Relaxed structures from a DFT study of these cases:
- Mo(CO)6 adsorbed on a full inhibitor layer of pivalic acid (bound by tBuCOOH → C5H9O* + O* + ½ H2; 2.6 per nm²) on bare Mo(110)
- the reaction Mo(CO)6 → Mo(CO)5* + CO* at a full inhibitor layer of pivalic acid (bound by tBuCOOH → C5H9O* + O* + ½ H2; 2.6 per nm²) on bare Mo(110)
- the reaction [O]* + Mo(CO)6 → [O]Mo(CO)5* + CO at a full inhibitor layer of pivalic acid (bound by tBuCOOH → C5H9O* + O* + ½ H2; 2.6 per nm²) on bare Mo(110)
- Mo(CO)6 adsorbed on a full inhibitor layer of pivalic acid (bound by tBuCOOH → C5H9O* + O* + ½ H2; 2.6 per nm²), less one molecule per cell, on bare Mo(110)
- the reaction Mo(CO)6 → Mo(CO)5* + CO* at a full inhibitor layer of pivalic acid (bound by tBuCOOH → C5H9O* + O* + ½ H2; 2.6 per nm²), less one molecule per cell, on bare Mo(110)

They can include metastable forms and reference structures, such as a clean host or a free molecule. Learned potentials proposed many of the starting structures, and made any amorphous part.

A slab (C26H36Mo89O14), relaxed in r2SCAN+rVV10 with the first 44 atoms held:
165
Lattice="12.9631 0 0 -6.1003 11.8623 0 0 0 30" pbc="T T F"
Mo 6.482 0 6
Mo 9.15 0.539 6
Mo 11.819 1.078 6
Mo 1.525 1.618 6
Mo 4.194 2.157 6
Mo 6.863 2.696 6
Mo 9.532 3.235 6
Mo -0.762 3.774 6
Mo 1.906 4.314 6
Mo 4.575 4.853 6
Mo 7.244 5.392 6
Mo -3.05 5.931 6
Mo -0.381 6.47 6
Mo 2.288 7.01 6
Mo 4.957 7.549 6
Mo 7.625 8.088 6
Mo -2.669 8.627 6
Mo 0 9.166 6
Mo 2.669 9.706 6
Mo 5.338 10.245 6
Mo -4.957 10.784 6
Mo -2.288 11.323 6
Mo 0 0 8.223
Mo 2.669 0.539 8.223
Mo 5.338 1.078 8.223
Mo 8.007 1.618 8.223
Mo 10.676 2.157 8.223
Mo 0.381 2.696 8.223
Mo 3.05 3.235 8.223
Mo 5.719 3.774 8.223
Mo 8.388 4.314 8.223
Mo -1.906 4.853 8.223
Mo 0.763 5.392 8.223
Mo 3.431 5.931 8.223
Mo 6.1 6.47 8.223
Mo 8.769 7.01 8.223
Mo -1.525 7.549 8.223
Mo 1.144 8.088 8.223
Mo 3.813 8.627 8.223
Mo 6.482 9.166 8.223
Mo -3.813 9.706 8.223
Mo -1.144 10.245 8.223
Mo 1.525 10.784 8.223
Mo 4.194 11.323 8.223
Mo -0.787 3.776 10.43
Mo 4.601 4.877 10.446
Mo 7.214 5.403 10.391
Mo -0.373 6.457 10.423
Mo -0.001 9.169 10.449
Mo -2.283 11.304 10.441
Mo 6.487 0.026 10.46
Mo 9.159 0.548 10.479
Mo 11.833 1.079 10.464
Mo 1.536 1.628 10.474
Mo 4.205 2.166 10.475
Mo 6.877 2.724 10.472
Mo 9.533 3.241 10.476
Mo 1.923 4.328 10.452
Mo 9.898 5.946 10.48
Mo 2.318 7.035 10.494
Mo 4.958 7.571 10.488
Mo 7.635 8.106 10.488
Mo -2.66 8.63 10.462
Mo 2.652 9.728 10.49
Mo 5.354 10.26 10.451
Mo -4.945 10.803 10.466
Mo 12.949 0.012 12.598
Mo 5.307 1.011 12.576
Mo 10.665 2.247 12.649
Mo 0.458 2.743 12.597
Mo 3.101 3.27 12.636
Mo 5.814 3.76 12.641
Mo -1.779 4.869 12.635
Mo 0.731 5.355 12.562
Mo 6.141 6.49 12.642
Mo 8.725 7.019 12.586
Mo -1.485 7.547 12.611
Mo -1.145 10.264 12.639
Mo 2.72 0.533 12.666
Mo 8.065 1.63 12.748
Mo 8.455 4.42 12.66
Mo 3.442 5.888 12.665
Mo 1.132 8.041 12.667
Mo 3.878 8.787 12.7
Mo 6.461 9.255 12.654
Mo -3.766 9.751 12.674
Mo 1.545 10.71 12.667
Mo 4.245 11.484 12.653
O 6.383 2.15 13.811
O 1.841 6.444 13.807
O 8.745 0.049 13.873
O 2.247 9.203 13.878
O -3.112 8.108 14.048
O 1.065 1.194 14.055
O 4.581 7.084 14.061
C 2.047 2.197 14.199
C 5.475 8.155 14.231
C -2.065 9.048 14.209
O 10.878 3.556 14.28
C 9.517 3.741 14.35
H 3.207 4.468 15.304
H 7.486 9.599 15.336
H 7.227 4.759 15.435
H 0.281 10.093 15.394
H 4.324 3.09 15.502
H 6.026 10.585 15.536
H 0.728 4.151 15.648
H -0.013 7.701 15.601
H -1.072 11.232 15.568
C 2.217 2.56 15.674
H 7.025 3.023 15.694
C 5.683 8.443 15.717
C -1.659 9.132 15.68
C 3.383 3.532 15.846
C 9.083 3.714 15.823
H -1.607 6.956 15.802
H 7.351 7.06 15.874
C 6.545 9.69 15.89
C -0.672 10.271 15.903
H 9.056 1.539 15.976
H 0.064 2.55 16.024
C 7.583 3.899 16.01
H 3.809 9.529 15.963
H 3.403 0.79 16.093
H 9.502 5.834 16.062
C -0.99 7.809 16.081
C 0.921 3.211 16.176
H 5.777 6.336 16.245
H -3.426 10.274 16.224
H 3.674 7.796 16.273
H 1.667 0.582 16.401
H 10.617 2.272 16.382
H -2.069 4.788 16.409
C 6.383 7.237 16.351
C 4.323 8.664 16.391
C 2.502 1.282 16.47
C 9.536 2.396 16.457
C 9.812 4.883 16.505
H -3.597 8.529 16.474
C -2.904 9.369 16.541
H 3.499 3.79 16.903
H 6.792 9.834 16.945
H -0.464 10.35 16.973
H 7.366 4.088 17.066
O 6.461 1.082 17.183
H 1.002 3.429 17.244
H -0.839 7.778 17.163
H 6.55 7.415 17.417
H 2.662 1.527 17.522
H 9.267 2.397 17.517
H 4.479 8.84 17.459
H 9.556 4.901 17.568
H -2.612 9.492 17.587
O 4.83 11.747 17.925
C 7.087 0.524 17.957
O 1.597 8.555 18.144
C 3.822 11.639 18.449
C 1.753 9.593 18.59
Mo 2.037 11.44 19.452
C 8.439 1.419 20.305
C 0.266 11.224 20.466
O 8.612 2.453 20.759
C 3.038 10.544 21.003
O -0.727 11.097 21.015
O 3.591 10.051 21.872

A slab (C26H36Mo89O14), relaxed in r2SCAN+rVV10 with the first 44 atoms held:
165
Lattice="12.9631 0 0 -6.1003 11.8623 0 0 0 30" pbc="T T F"
Mo 6.482 0 6
Mo 9.15 0.539 6
Mo 11.819 1.078 6
Mo 1.525 1.618 6
Mo 4.194 2.157 6
Mo 6.863 2.696 6
Mo 9.532 3.235 6
Mo -0.762 3.774 6
Mo 1.906 4.314 6
Mo 4.575 4.853 6
Mo 7.244 5.392 6
Mo -3.05 5.931 6
Mo -0.381 6.47 6
Mo 2.288 7.01 6
Mo 4.957 7.549 6
Mo 7.625 8.088 6
Mo -2.669 8.627 6
Mo 0 9.166 6
Mo 2.669 9.706 6
Mo 5.338 10.245 6
Mo -4.957 10.784 6
Mo -2.288 11.323 6
Mo 0 0 8.223
Mo 2.669 0.539 8.223
Mo 5.338 1.078 8.223
Mo 8.007 1.618 8.223
Mo 10.676 2.157 8.223
Mo 0.381 2.696 8.223
Mo 3.05 3.235 8.223
Mo 5.719 3.774 8.223
Mo 8.388 4.314 8.223
Mo -1.906 4.853 8.223
Mo 0.763 5.392 8.223
Mo 3.431 5.931 8.223
Mo 6.1 6.47 8.223
Mo 8.769 7.01 8.223
Mo -1.525 7.549 8.223
Mo 1.144 8.088 8.223
Mo 3.813 8.627 8.223
Mo 6.482 9.166 8.223
Mo -3.813 9.706 8.223
Mo -1.144 10.245 8.223
Mo 1.525 10.784 8.223
Mo 4.194 11.323 8.223
Mo -0.788 3.776 10.431
Mo 4.601 4.876 10.445
Mo 7.215 5.404 10.391
Mo -0.374 6.457 10.423
Mo 0 9.169 10.448
Mo -2.283 11.304 10.44
Mo 6.488 0.026 10.458
Mo 9.159 0.548 10.479
Mo 11.833 1.078 10.463
Mo 1.536 1.629 10.473
Mo 4.205 2.166 10.474
Mo 6.877 2.724 10.47
Mo 9.533 3.241 10.475
Mo 1.922 4.328 10.452
Mo 9.898 5.946 10.478
Mo 2.318 7.035 10.493
Mo 4.958 7.57 10.487
Mo 7.636 8.106 10.488
Mo -2.659 8.629 10.462
Mo 2.653 9.728 10.489
Mo 5.355 10.26 10.451
Mo -4.944 10.804 10.465
Mo 12.949 0.014 12.597
Mo 5.308 1.011 12.573
Mo 10.664 2.248 12.65
Mo 0.459 2.743 12.596
Mo 3.102 3.27 12.635
Mo 5.815 3.758 12.642
Mo -1.782 4.87 12.636
Mo 0.73 5.354 12.562
Mo 6.143 6.491 12.639
Mo 8.729 7.019 12.587
Mo -1.485 7.548 12.612
Mo -1.143 10.264 12.638
Mo 2.72 0.534 12.665
Mo 8.066 1.629 12.747
Mo 8.455 4.42 12.656
Mo 3.444 5.888 12.664
Mo 1.133 8.04 12.665
Mo 3.879 8.785 12.699
Mo 6.461 9.257 12.653
Mo -3.767 9.752 12.673
Mo 1.545 10.71 12.667
Mo 4.244 11.482 12.652
O 6.383 2.148 13.81
O 1.842 6.442 13.806
O 8.746 0.048 13.873
O 2.248 9.202 13.876
O 1.072 1.189 14.054
O 4.584 7.082 14.06
O -3.109 8.114 14.053
C 2.042 2.204 14.198
C 5.482 8.147 14.229
C -2.063 9.055 14.209
O 10.873 3.555 14.284
C 9.511 3.739 14.348
H 3.136 4.507 15.319
H 7.503 9.58 15.33
H 7.199 4.726 15.403
H 0.285 10.106 15.376
H 4.295 3.159 15.491
H 6.047 10.573 15.528
H 0.666 4.111 15.647
H -0.015 7.711 15.607
H -1.063 11.251 15.554
C 2.205 2.567 15.674
H 7.022 2.996 15.711
C 5.697 8.433 15.714
C -1.655 9.151 15.678
C 3.344 3.57 15.848
C 9.07 3.715 15.82
H -1.612 6.976 15.828
H 7.362 7.043 15.865
C 6.563 9.677 15.884
C -0.663 10.29 15.89
H 9.052 1.542 15.987
H 0.056 2.493 16.035
C 7.569 3.888 16.002
H 9.48 5.839 16.045
H 3.824 9.52 15.967
H 3.439 0.83 16.088
C -0.988 7.83 16.092
C 0.891 3.181 16.179
H 5.786 6.326 16.245
H -3.423 10.295 16.212
C 6.397 7.225 16.346
H 3.69 7.786 16.278
H 1.709 0.572 16.389
H 10.61 2.283 16.39
H -2.09 4.801 16.407
C 4.34 8.655 16.393
C 2.524 1.294 16.464
C 9.528 2.403 16.463
C 9.79 4.893 16.497
H -3.589 8.553 16.484
C -2.899 9.395 16.539
H 3.464 3.816 16.907
H 6.812 9.823 16.938
H -0.447 10.373 16.958
H 7.349 4.103 17.052
H 0.971 3.407 17.246
H -0.83 7.815 17.173
O 6.433 1.109 17.384
H 6.57 7.405 17.411
H 2.674 1.538 17.519
H 9.258 2.41 17.523
H 4.499 8.831 17.46
H 9.529 4.918 17.559
H -2.605 9.532 17.583
O 4.853 11.762 17.819
C 7.104 0.525 18.098
O 1.601 8.547 18.106
C 3.871 11.626 18.382
C 1.796 9.57 18.571
Mo 2.149 11.38 19.484
C 8.616 1.313 20.407
C 0.462 11.125 20.622
O 8.827 2.316 20.909
C 3.245 10.416 20.922
O -0.478 10.977 21.252
O 3.852 9.879 21.727

A slab (C26H36Mo89O14), relaxed in r2SCAN+rVV10 with the first 44 atoms held:
165
Lattice="12.9631 0 0 -6.1003 11.8623 0 0 0 30" pbc="T T F"
Mo 6.482 0 6
Mo 9.15 0.539 6
Mo 11.819 1.078 6
Mo 1.525 1.618 6
Mo 4.194 2.157 6
Mo 6.863 2.696 6
Mo 9.532 3.235 6
Mo -0.762 3.774 6
Mo 1.906 4.314 6
Mo 4.575 4.853 6
Mo 7.244 5.392 6
Mo -3.05 5.931 6
Mo -0.381 6.47 6
Mo 2.288 7.01 6
Mo 4.957 7.549 6
Mo 7.625 8.088 6
Mo -2.669 8.627 6
Mo 0 9.166 6
Mo 2.669 9.706 6
Mo 5.338 10.245 6
Mo -4.957 10.784 6
Mo -2.288 11.323 6
Mo 0 0 8.223
Mo 2.669 0.539 8.223
Mo 5.338 1.078 8.223
Mo 8.007 1.618 8.223
Mo 10.676 2.157 8.223
Mo 0.381 2.696 8.223
Mo 3.05 3.235 8.223
Mo 5.719 3.774 8.223
Mo 8.388 4.314 8.223
Mo -1.906 4.853 8.223
Mo 0.763 5.392 8.223
Mo 3.431 5.931 8.223
Mo 6.1 6.47 8.223
Mo 8.769 7.01 8.223
Mo -1.525 7.549 8.223
Mo 1.144 8.088 8.223
Mo 3.813 8.627 8.223
Mo 6.482 9.166 8.223
Mo -3.813 9.706 8.223
Mo -1.144 10.245 8.223
Mo 1.525 10.784 8.223
Mo 4.194 11.323 8.223
Mo 11.861 1.07 10.441
Mo 9.568 3.202 10.416
Mo -0.764 3.766 10.415
Mo 1.932 4.327 10.439
Mo 7.214 5.395 10.443
Mo -0.385 6.456 10.414
Mo 4.915 7.595 10.449
Mo -0.02 9.172 10.444
Mo 6.478 0.044 10.455
Mo 9.167 0.546 10.462
Mo 1.553 1.621 10.476
Mo 4.226 2.183 10.483
Mo 6.908 2.735 10.485
Mo 4.607 4.894 10.465
Mo 9.898 5.935 10.498
Mo 2.295 7.045 10.485
Mo 7.609 8.081 10.526
Mo -2.678 8.618 10.477
Mo 2.627 9.748 10.465
Mo 5.352 10.268 10.452
Mo -4.937 10.793 10.466
Mo -2.287 11.304 10.453
Mo 0.731 5.359 12.543
Mo 5.325 1.084 12.574
Mo 10.745 2.192 12.6
Mo 0.498 2.73 12.599
Mo 3.115 3.29 12.645
Mo 8.679 6.934 12.624
Mo -1.512 7.549 12.617
Mo 1.099 8.063 12.647
Mo -1.169 10.28 12.64
Mo 1.512 10.727 12.64
Mo -6.075 11.852 12.603
Mo 2.737 0.552 12.661
Mo 5.784 3.849 12.701
Mo 8.757 4.193 12.672
Mo -1.688 4.859 12.671
Mo 3.345 5.916 12.654
Mo 3.847 8.828 12.679
Mo 6.479 9.315 12.671
Mo -3.799 9.709 12.702
Mo 4.25 11.5 12.658
Mo 8.04 1.602 12.768
Mo 5.906 6.728 12.768
C 7.367 5.38 13.532
O 6.409 2.179 13.836
O 1.776 6.477 13.816
O 2.206 9.236 13.845
O 8.741 0.04 13.851
O 1.083 1.191 14.073
O 4.327 7.305 14.059
O -3.099 8.135 14.073
C 2.073 2.187 14.198
O 11.193 3.426 14.242
C -2.043 9.066 14.213
O 6.302 5.271 14.314
C 5.348 8.274 14.294
C 9.829 3.548 14.401
H 3.306 4.435 15.165
H 0.342 10.144 15.261
H -0.997 11.307 15.405
H 4.407 3.071 15.506
H 7.317 9.687 15.499
H 0.823 4.189 15.64
H 0.004 7.734 15.587
H 4.999 10.708 15.578
C 2.282 2.573 15.662
H 7.383 2.916 15.681
C -1.595 9.22 15.667
C 3.459 3.54 15.784
C 5.469 8.595 15.788
C -0.589 10.366 15.789
H 9.324 1.201 15.884
C 9.509 3.376 15.893
H 7.543 7.979 15.895
H 3.58 9.693 15.871
H -1.587 7.063 15.991
H 3.447 0.792 16.087
H 10.992 1.771 16.056
H 0.14 2.608 16.057
H 7.729 4.602 16.089
C -0.926 7.919 16.133
C 6.933 8.86 16.108
C 4.631 9.837 16.128
C 1.01 3.255 16.18
C 8.043 3.57 16.249
H -3.384 10.356 16.151
C 9.954 1.971 16.333
H 10.023 5.441 16.322
H 3.92 7.16 16.398
H 1.721 0.63 16.464
C 2.572 1.314 16.482
H -1.567 4.328 16.48
H 5.571 6.515 16.455
C -2.814 9.512 16.544
C 10.325 4.442 16.644
C 4.959 7.404 16.617
H -3.466 8.643 16.597
H 3.544 3.882 16.818
H -0.335 10.52 16.841
H 1.12 3.487 17.243
H -0.689 7.988 17.199
H 7.056 9.134 17.16
H 4.709 10.057 17.198
H 7.913 3.342 17.309
H 9.871 1.894 17.42
H 2.779 1.585 17.519
H -2.491 9.758 17.558
H 10.123 4.364 17.715
H 4.96 7.778 17.669
O 8.822 6.754 18.425
O 5.53 3.537 18.548
C 5.607 4.665 18.728
C 7.709 6.704 18.692
Mo 5.742 6.642 19.242
C 3.765 6.586 19.78
C 5.899 8.569 19.91
O 2.665 6.537 20.089
O 6.008 9.627 20.332
C 6.26 6.049 21.026
O 6.563 5.706 22.082

A slab (C26H36Mo89O14), relaxed in r2SCAN+rVV10 with the first 44 atoms held:
165
Lattice="12.9631 0 0 -6.1003 11.8623 0 0 0 30" pbc="T T F"
Mo 6.482 0 6
Mo 9.15 0.539 6
Mo 11.819 1.078 6
Mo 1.525 1.618 6
Mo 4.194 2.157 6
Mo 6.863 2.696 6
Mo 9.532 3.235 6
Mo -0.762 3.774 6
Mo 1.906 4.314 6
Mo 4.575 4.853 6
Mo 7.244 5.392 6
Mo -3.05 5.931 6
Mo -0.381 6.47 6
Mo 2.288 7.01 6
Mo 4.957 7.549 6
Mo 7.625 8.088 6
Mo -2.669 8.627 6
Mo 0 9.166 6
Mo 2.669 9.706 6
Mo 5.338 10.245 6
Mo -4.957 10.784 6
Mo -2.288 11.323 6
Mo 0 0 8.223
Mo 2.669 0.539 8.223
Mo 5.338 1.078 8.223
Mo 8.007 1.618 8.223
Mo 10.676 2.157 8.223
Mo 0.381 2.696 8.223
Mo 3.05 3.235 8.223
Mo 5.719 3.774 8.223
Mo 8.388 4.314 8.223
Mo -1.906 4.853 8.223
Mo 0.763 5.392 8.223
Mo 3.431 5.931 8.223
Mo 6.1 6.47 8.223
Mo 8.769 7.01 8.223
Mo -1.525 7.549 8.223
Mo 1.144 8.088 8.223
Mo 3.813 8.627 8.223
Mo 6.482 9.166 8.223
Mo -3.813 9.706 8.223
Mo -1.144 10.245 8.223
Mo 1.525 10.784 8.223
Mo 4.194 11.323 8.223
Mo 9.128 0.559 10.439
Mo -0.784 3.771 10.413
Mo 1.911 4.322 10.429
Mo 4.597 4.87 10.431
Mo 7.218 5.397 10.388
Mo -0.383 6.456 10.432
Mo 0.002 9.175 10.443
Mo -2.282 11.314 10.433
Mo 6.499 0.028 10.454
Mo 11.814 1.058 10.495
Mo 1.533 1.629 10.47
Mo 4.214 2.173 10.457
Mo 6.872 2.737 10.477
Mo 9.535 3.243 10.485
Mo 9.899 5.951 10.486
Mo 2.321 7.04 10.485
Mo 4.968 7.577 10.481
Mo 7.63 8.094 10.503
Mo -2.663 8.637 10.469
Mo 2.673 9.743 10.505
Mo 5.365 10.252 10.497
Mo -4.957 10.784 10.474
Mo 5.325 1.02 12.569
Mo 10.649 2.245 12.612
Mo 0.456 2.752 12.583
Mo 3.115 3.262 12.623
Mo 5.846 3.742 12.646
Mo 8.488 4.395 12.646
Mo 0.721 5.349 12.555
Mo 3.397 5.842 12.618
Mo 6.136 6.461 12.614
Mo 8.716 7.036 12.594
Mo -1.465 7.557 12.622
Mo -3.748 9.782 12.639
Mo -1.097 10.27 12.615
Mo -5.919 11.859 12.634
Mo 2.793 0.576 12.653
Mo -1.793 4.871 12.659
Mo 1.117 8.026 12.663
Mo 3.848 8.754 12.701
Mo 1.556 10.688 12.671
Mo 8.083 1.591 12.77
Mo 6.394 9.217 12.824
Mo 4.239 11.484 12.793
O 6.411 2.159 13.828
O 1.825 6.427 13.796
O 4.452 7.066 13.905
O 2.23 9.169 13.883
O -3.076 8.202 14.008
O 2.556 11.851 14.013
O 1.039 1.308 14.092
C 5.597 10.982 14.076
C 2.083 2.223 14.197
C -2.104 9.2 14.171
O 10.843 3.549 14.292
C 5.548 7.85 14.313
C 9.671 4.212 14.417
O 6.718 10.67 14.565
H 3.756 4.148 15.054
H 8.193 6.327 15.072
H -0.003 10.663 15.181
H -1.5 11.593 15.394
H 4.478 2.597 15.533
H 1.397 4.634 15.52
C 2.301 2.656 15.647
H 6.403 5.662 15.592
H -3.169 6.818 15.618
C -1.754 9.443 15.633
H 0.09 8.278 15.664
C -0.941 10.723 15.748
H 0.229 3.33 15.807
C 3.676 3.3 15.754
H 7.438 3.819 15.845
C 8.966 6.158 15.83
C 5.596 7.702 15.835
H 7.656 8.339 15.814
C 9.426 4.717 15.852
H -1.363 7.309 15.931
C 10.625 1.246 16.034
C 1.231 3.687 16.039
H 4.7 5.739 16.02
H 4.053 9.217 16.022
H -3.741 10.264 16.013
O 11.721 1.592 16.051
H 3.433 7.573 16.073
C -0.896 8.271 16.137
H -1.428 5.135 16.226
C 5.667 6.204 16.185
H 2.955 0.683 16.274
C 7.165 1.087 16.433
C 4.26 8.212 16.387
C 6.768 8.469 16.426
Mo 8.98 0.081 16.462
C 8.32 3.874 16.485
H 6.569 9.532 16.49
C -3.017 9.594 16.486
H 1.234 0.987 16.561
C 2.226 1.438 16.572
H 8.675 2.866 16.657
C -2.275 4.653 16.719
H -3.498 8.637 16.662
O 6.207 1.588 16.815
H 3.834 3.7 16.759
H 8.543 6.425 16.799
H -0.679 10.891 16.793
H 10.978 3.636 16.963
H 1.281 3.874 17.116
H 5.924 6.086 17.24
H -0.751 8.352 17.216
C 1.93 10.312 17.165
H 8.032 4.304 17.447
H 6.983 8.113 17.436
C 4.444 11.072 17.356
H 4.292 8.236 17.478
H -2.75 10.02 17.456
H 2.461 1.744 17.593
H -2.469 5.182 17.656
O 1.564 9.371 17.713
O 5.265 10.737 18.091
C 8.904 0.823 18.243
O 8.841 1.305 19.291

A slab (C25H36Mo89O13), relaxed in r2SCAN+rVV10 with the first 44 atoms held:
163
Lattice="12.9631 0 0 -6.1003 11.8623 0 0 0 30" pbc="T T F"
Mo 6.482 0 6
Mo 9.15 0.539 6
Mo 11.819 1.078 6
Mo 1.525 1.618 6
Mo 4.194 2.157 6
Mo 6.863 2.696 6
Mo 9.532 3.235 6
Mo -0.762 3.774 6
Mo 1.906 4.314 6
Mo 4.575 4.853 6
Mo 7.244 5.392 6
Mo -3.05 5.931 6
Mo -0.381 6.47 6
Mo 2.288 7.01 6
Mo 4.957 7.549 6
Mo 7.625 8.088 6
Mo -2.669 8.627 6
Mo 0 9.166 6
Mo 2.669 9.706 6
Mo 5.338 10.245 6
Mo -4.957 10.784 6
Mo -2.288 11.323 6
Mo 0 0 8.223
Mo 2.669 0.539 8.223
Mo 5.338 1.078 8.223
Mo 8.007 1.618 8.223
Mo 10.676 2.157 8.223
Mo 0.381 2.696 8.223
Mo 3.05 3.235 8.223
Mo 5.719 3.774 8.223
Mo 8.388 4.314 8.223
Mo -1.906 4.853 8.223
Mo 0.763 5.392 8.223
Mo 3.431 5.931 8.223
Mo 6.1 6.47 8.223
Mo 8.769 7.01 8.223
Mo -1.525 7.549 8.223
Mo 1.144 8.088 8.223
Mo 3.813 8.627 8.223
Mo 6.482 9.166 8.223
Mo -3.813 9.706 8.223
Mo -1.144 10.245 8.223
Mo 1.525 10.784 8.223
Mo 4.194 11.323 8.223
Mo -0.789 3.771 10.423
Mo 1.912 4.321 10.439
Mo 4.601 4.867 10.431
Mo 7.219 5.397 10.388
Mo -0.38 6.456 10.431
Mo 0.005 9.178 10.444
Mo -2.287 11.309 10.436
Mo 6.499 0.032 10.457
Mo 9.166 0.548 10.488
Mo 11.828 1.074 10.474
Mo 1.534 1.628 10.474
Mo 4.206 2.165 10.467
Mo 6.881 2.724 10.481
Mo 9.532 3.243 10.488
Mo 9.897 5.95 10.482
Mo 2.315 7.035 10.483
Mo 4.959 7.571 10.479
Mo 7.638 8.102 10.497
Mo -2.661 8.634 10.46
Mo 2.661 9.736 10.496
Mo 5.362 10.254 10.469
Mo -4.958 10.8 10.475
Mo 5.312 1.024 12.569
Mo 10.662 2.246 12.644
Mo 0.446 2.743 12.592
Mo 3.105 3.265 12.623
Mo 5.833 3.749 12.641
Mo -1.797 4.874 12.649
Mo 0.722 5.352 12.556
Mo 3.407 5.858 12.619
Mo 6.147 6.462 12.608
Mo 8.73 7.038 12.585
Mo -1.477 7.578 12.613
Mo -1.116 10.285 12.606
Mo 6.849 11.855 12.622
Mo 2.716 0.549 12.664
Mo 8.479 4.4 12.655
Mo 1.124 8.043 12.661
Mo 3.879 8.777 12.694
Mo 6.435 9.231 12.706
Mo -3.777 9.777 12.665
Mo 1.564 10.7 12.676
Mo 4.253 11.482 12.687
Mo 8.066 1.622 12.775
O 6.389 2.167 13.829
O 1.829 6.445 13.788
O 4.493 7.041 13.93
O 2.244 9.19 13.879
O -3.083 8.205 14.028
O 2.638 11.853 13.989
O 1.07 1.228 14.059
C 2.051 2.224 14.189
C 5.487 7.981 14.24
C -2.081 9.176 14.176
O 10.836 3.597 14.317
C 9.639 4.208 14.431
H 3.665 4.24 15.063
H 8.407 6.502 15.092
H 0.014 10.684 15.165
H -1.514 11.556 15.406
H 4.443 2.698 15.499
H 1.321 4.635 15.505
C 2.262 2.675 15.636
H 7.261 4.051 15.641
H 0.22 8.341 15.62
C -1.686 9.399 15.632
C 3.619 3.369 15.738
H 6.645 6.077 15.667
H -2.905 6.703 15.668
H 7.64 8.649 15.652
C -0.918 10.705 15.747
H 0.174 3.317 15.81
H -1.161 7.271 15.846
C 5.599 7.993 15.755
H 6.485 9.972 15.802
C 10.719 1.257 15.861
O 11.841 1.513 15.891
C 9.341 4.696 15.866
C 9.124 6.194 15.859
H 3.916 9.354 15.926
C 1.173 3.688 16.031
H 3.478 7.658 16.059
C -0.762 8.255 16.091
C 6.712 8.955 16.135
H -3.62 10.255 16.133
H 4.974 5.96 16.192
H 2.993 0.736 16.282
C 7.136 1.121 16.318
C 5.876 6.569 16.254
C 4.238 8.394 16.325
Mo 9.009 0.197 16.355
C 8.078 4 16.364
H 8.305 2.957 16.539
H -1.531 4.838 16.476
C -2.922 9.512 16.528
H 1.26 0.976 16.566
C 2.234 1.464 16.572
H -3.445 8.567 16.624
O 6.15 1.547 16.716
H 3.769 3.752 16.751
C 10.49 4.425 16.842
H 8.735 6.517 16.828
H -0.649 10.876 16.789
H 10.633 3.366 17.036
H 1.231 3.884 17.105
H -0.619 8.303 17.173
H 6.871 8.981 17.214
C 1.956 10.486 17.16
H 7.748 4.442 17.307
H 6.198 6.595 17.297
C 4.438 11.196 17.299
H 4.293 8.461 17.413
H -2.615 9.834 17.526
H 2.455 1.788 17.592
H 10.254 4.905 17.795
O 1.586 9.58 17.763
C 8.964 1.064 18.085
O 5.231 10.852 18.061
O 8.919 1.613 19.1
